Relaxed structures: P63mc ZnO(10-10) on Pna21 MgGeN2(100)

2 cells of ZnO(10-10) on 1 of MgGeN2(100), with [0001] along [001]; the film is strained by +2.0% and −0.8% in the plane and −0.8% along its normal. The learned potential PET-MAD placed the film on the substrate, for up to three pairs of terminations. DFT then relaxed up to 6 Å on each side of the interface, with the rest of the substrate held and the rest of the film rigid, and the same atoms of each slab alone.

The interface (14 Ge, 14 Mg, 28 N, 32 O and 32 Zn atoms), relaxed in r2SCAN+rVV10:
120
Lattice="5.1618 0 0 0 6.5931 0 0 0 53.76" pbc="T T F"
N 0.492 5.69 7.087
Mg 2.482 5.778 7.183
N 0.689 2.592 7.381
Ge 2.422 2.523 7.61
N 3.291 4.041 7.944
Mg 5.158 0.777 8.026
Ge 0.016 4.23 7.971
N 3.08 0.938 8.175
N 0.474 4.229 9.84
Ge 2.527 0.809 10.014
Mg 2.58 4.145 9.968
N 0.685 0.701 10.05
N 3.282 5.895 10.723
Mg 5.161 2.481 10.835
Ge 5.144 5.75 10.781
N 3.063 2.346 10.921
N 0.488 5.648 12.577
Ge 2.541 2.467 12.722
Mg 2.58 5.781 12.66
N 0.681 2.59 12.797
N 3.262 4.004 13.457
Ge 5.122 4.126 13.532
Mg 0 0.812 13.594
N 3.069 0.945 13.677
N 0.488 4.242 15.322
Mg 2.58 4.109 15.405
N 0.681 0.707 15.542
Ge 2.541 0.83 15.467
N 3.262 5.886 16.202
Mg 0 2.484 16.339
Ge 5.122 5.763 16.277
N 3.069 2.351 16.422
N 0.488 5.648 18.067
Ge 2.541 2.467 18.212
Mg 2.58 5.781 18.151
N 0.681 2.59 18.288
N 3.262 4.004 18.947
Ge 5.122 4.126 19.022
Mg 0 0.812 19.084
N 3.069 0.945 19.167
N 0.486 4.244 20.812
Mg 2.575 4.117 20.884
N 0.691 0.693 21.041
Ge 2.55 0.836 20.96
N 3.269 5.883 21.678
Mg 5.159 2.473 21.811
Ge 5.12 5.758 21.774
N 3.062 2.378 21.885
N 0.486 5.619 23.583
Mg 2.579 5.777 23.632
Ge 2.549 2.414 23.691
N 0.683 2.573 23.761
N 3.083 0.909 24.537
N 3.255 3.989 24.468
Ge 5.106 4.083 24.455
Mg 5.13 0.812 24.592
O 0.472 4.174 26.24
Zn 2.548 4.12 26.332
Zn 2.499 0.859 26.379
O 0.502 0.833 26.487
Zn 5.03 2.479 27.302
O 3.052 5.754 27.305
Zn 5.024 5.803 27.325
O 3.062 2.524 27.354
O 0.469 2.508 29.169
Zn 2.449 2.496 29.202
O 0.471 5.774 29.181
Zn 2.451 5.783 29.173
O 3.055 0.837 30.075
Zn 5.034 0.847 30.069
O 3.05 4.146 30.087
Zn 5.021 4.138 30.087
O 0.469 0.845 31.95
Zn 2.452 0.841 31.951
O 0.469 4.141 31.95
Zn 2.452 4.137 31.951
Zn 5.033 2.491 32.849
Zn 5.033 5.787 32.849
O 3.05 2.492 32.851
O 3.05 5.788 32.851
O 0.469 2.493 34.728
Zn 2.452 2.489 34.729
O 0.469 5.79 34.728
Zn 2.452 5.786 34.729
O 3.05 0.843 35.628
Zn 5.033 0.842 35.627
O 3.05 4.14 35.628
Zn 5.033 4.139 35.627
O 0.469 0.845 37.505
Zn 2.452 0.841 37.506
O 0.469 4.141 37.505
Zn 2.452 4.137 37.506
O 3.05 2.492 38.405
Zn 5.033 2.491 38.404
O 3.05 5.788 38.405
Zn 5.033 5.787 38.404
O 0.469 2.493 40.282
Zn 2.452 2.489 40.284
O 0.469 5.79 40.282
Zn 2.452 5.786 40.284
O 3.05 0.843 41.183
Zn 5.033 0.842 41.181
O 3.05 4.14 41.183
Zn 5.033 4.139 41.181
O 0.483 0.847 43.051
Zn 2.467 0.844 43.077
O 0.483 4.143 43.051
Zn 2.467 4.14 43.077
Zn 5.017 2.494 43.89
Zn 5.017 5.791 43.89
O 3.053 2.493 43.955
O 3.053 5.79 43.955
O 0.48 2.497 45.807
O 0.48 5.794 45.807
Zn 2.45 2.496 45.919
Zn 2.45 5.793 45.919
Zn 4.86 0.849 46.376
Zn 4.86 4.145 46.376
O 3.038 0.848 46.681
O 3.038 4.144 46.681

The strained slab of P63mc ZnO(10-10) alone (32 O and 32 Zn atoms), relaxed in r2SCAN+rVV10:
64
Lattice="5.1618 0 0 0 6.5931 0 0 0 33.6" pbc="T T F"
O 0.483 0.844 6.686
O 0.483 4.14 6.686
Zn 2.304 0.845 6.99
Zn 2.304 4.141 6.99
Zn 5.056 2.492 7.447
Zn 5.056 5.789 7.447
O 3.085 2.492 7.56
O 3.085 5.79 7.56
O 0.496 2.49 9.409
O 0.496 5.786 9.41
Zn 2.46 2.49 9.477
Zn 2.46 5.787 9.476
O 3.087 0.842 10.316
Zn 5.072 0.84 10.29
O 3.087 4.138 10.315
Zn 5.072 4.137 10.29
O 0.494 0.841 12.184
Zn 2.477 0.837 12.185
O 0.494 4.138 12.184
Zn 2.477 4.134 12.185
O 3.075 2.488 13.084
Zn 5.058 2.487 13.083
O 3.075 5.785 13.084
Zn 5.058 5.784 13.083
O 0.494 2.489 14.961
Zn 2.477 2.485 14.963
O 0.494 5.786 14.961
Zn 2.477 5.782 14.963
O 3.075 0.84 15.862
Zn 5.058 0.839 15.86
O 3.075 4.136 15.862
Zn 5.058 4.135 15.86
O 0.494 0.841 17.739
Zn 2.477 0.837 17.74
O 0.494 4.138 17.739
Zn 2.477 4.134 17.74
O 3.075 2.488 18.639
Zn 5.058 2.487 18.638
O 3.075 5.785 18.639
Zn 5.058 5.784 18.638
O 0.494 2.489 20.516
Zn 2.477 2.485 20.517
O 0.494 5.786 20.516
Zn 2.477 5.782 20.517
O 3.075 0.84 21.416
Zn 5.058 0.839 21.415
O 3.075 4.136 21.416
Zn 5.058 4.135 21.415
O 0.508 0.843 23.285
Zn 2.492 0.84 23.31
O 0.508 4.139 23.285
Zn 2.492 4.137 23.31
Zn 5.042 2.491 24.124
Zn 5.042 5.787 24.124
O 3.079 2.489 24.189
O 3.079 5.786 24.189
O 0.505 2.493 26.041
O 0.505 5.79 26.041
Zn 2.475 2.492 26.153
Zn 2.475 5.789 26.153
Zn 4.885 0.845 26.61
Zn 4.885 4.141 26.61
O 3.063 0.844 26.914
O 3.063 4.141 26.914
